Relaxed crystal structures

SrMg2Sb2 (P-3m1), relaxed in PBE:
{"group": "P-3m1", "cell": {"a": 4.75, "c": 7.87}, "sites": [["Sr", "1a", 0, 0, 0], ["Mg", "2d", "1/3", "2/3", 0.3725], ["Sb", "2d", "1/3", "2/3", 0.7437]]}

SrMg2Bi2 (P-3m1), relaxed in PBE:
{"group": "P-3m1", "cell": {"a": 4.854, "c": 8.017}, "sites": [["Sr", "1a", 0, 0, 0], ["Mg", "2d", "1/3", "2/3", 0.3746], ["Bi", "2d", "1/3", "2/3", 0.7476]]}

BaMg2Bi2 (P-3m1), relaxed in PBE:
{"group": "P-3m1", "cell": {"a": 4.92, "c": 8.316}, "sites": [["Ba", "1a", 0, 0, 0], ["Mg", "2d", "1/3", "2/3", 0.3777], ["Bi", "2d", "1/3", "2/3", 0.7366]]}

KMgSb (P4/nmm), relaxed in PBE:
{"group": "P4/nmm", "origin": 2, "cell": {"a": 4.847, "c": 8.318}, "sites": [["K", "2c", 0.25, 0.25, 0.6494], ["Mg", "2a", 0.75, 0.25, 0], ["Sb", "2c", 0.25, 0.25, 0.2005]]}

NaMgSb (P4/nmm), relaxed in PBE:
{"group": "P4/nmm", "origin": 2, "cell": {"a": 4.666, "c": 7.689}, "sites": [["Na", "2c", 0.25, 0.25, 0.6426], ["Mg", "2a", 0.75, 0.25, 0], ["Sb", "2c", 0.25, 0.25, 0.2267]]}

CaMg2Bi2 (P-3m1), relaxed in PBE:
{"group": "P-3m1", "cell": {"a": 4.792, "c": 7.721}, "sites": [["Ca", "1a", 0, 0, 0], ["Mg", "2d", "1/3", "2/3", 0.3721], ["Bi", "2d", "1/3", "2/3", 0.7607]]}

CsMgBi (P4/nmm), relaxed in PBE:
{"group": "P4/nmm", "origin": 2, "cell": {"a": 5.076, "c": 9.279}, "sites": [["Cs", "2c", 0.25, 0.25, 0.6549], ["Mg", "2a", 0.75, 0.25, 0], ["Bi", "2c", 0.25, 0.25, 0.1814]]}

LiMgBi (F-43m), relaxed in PBE:
{"group": "F-43m", "cell": {"a": 6.826}, "sites": [["Li", "4b", 0.5, 0.5, 0.5], ["Mg", "4a", 0, 0, 0], ["Bi", "4c", 0.25, 0.25, 0.25]]}

BaMg2Sb2 (P-3m1), relaxed in PBE:
{"group": "P-3m1", "cell": {"a": 4.812, "c": 8.194}, "sites": [["Ba", "1a", 0, 0, 0], ["Mg", "2d", "1/3", "2/3", 0.3767], ["Sb", "2d", "1/3", "2/3", 0.7328]]}

Ba2MgSb2 (Ibam), relaxed in PBE:
{"group": "Ibam", "cell": {"a": 14.4, "b": 7.486, "c": 7.096}, "sites": [["Ba", "8j", 0.3597, 0.1898, 0], ["Mg", "4a", 0, 0, 0.25], ["Sb", "8j", 0.1133, 0.2149, 0]]}

CsMgSb (P4/nmm), relaxed in PBE:
{"group": "P4/nmm", "origin": 2, "cell": {"a": 4.969, "c": 9.128}, "sites": [["Cs", "2c", 0.25, 0.25, 0.6518], ["Mg", "2a", 0.75, 0.25, 0], ["Sb", "2c", 0.25, 0.25, 0.1769]]}

CsMg4Sb3 (P4/mmm), relaxed in PBE:
{"group": "P4/mmm", "cell": {"a": 4.761, "c": 11.616}, "sites": [["Cs", "1b", 0, 0, 0.5], ["Mg", "4i", 0, 0.5, 0.1581], ["Sb", "1a", 0, 0, 0], ["Sb", "2h", 0.5, 0.5, 0.292]]}
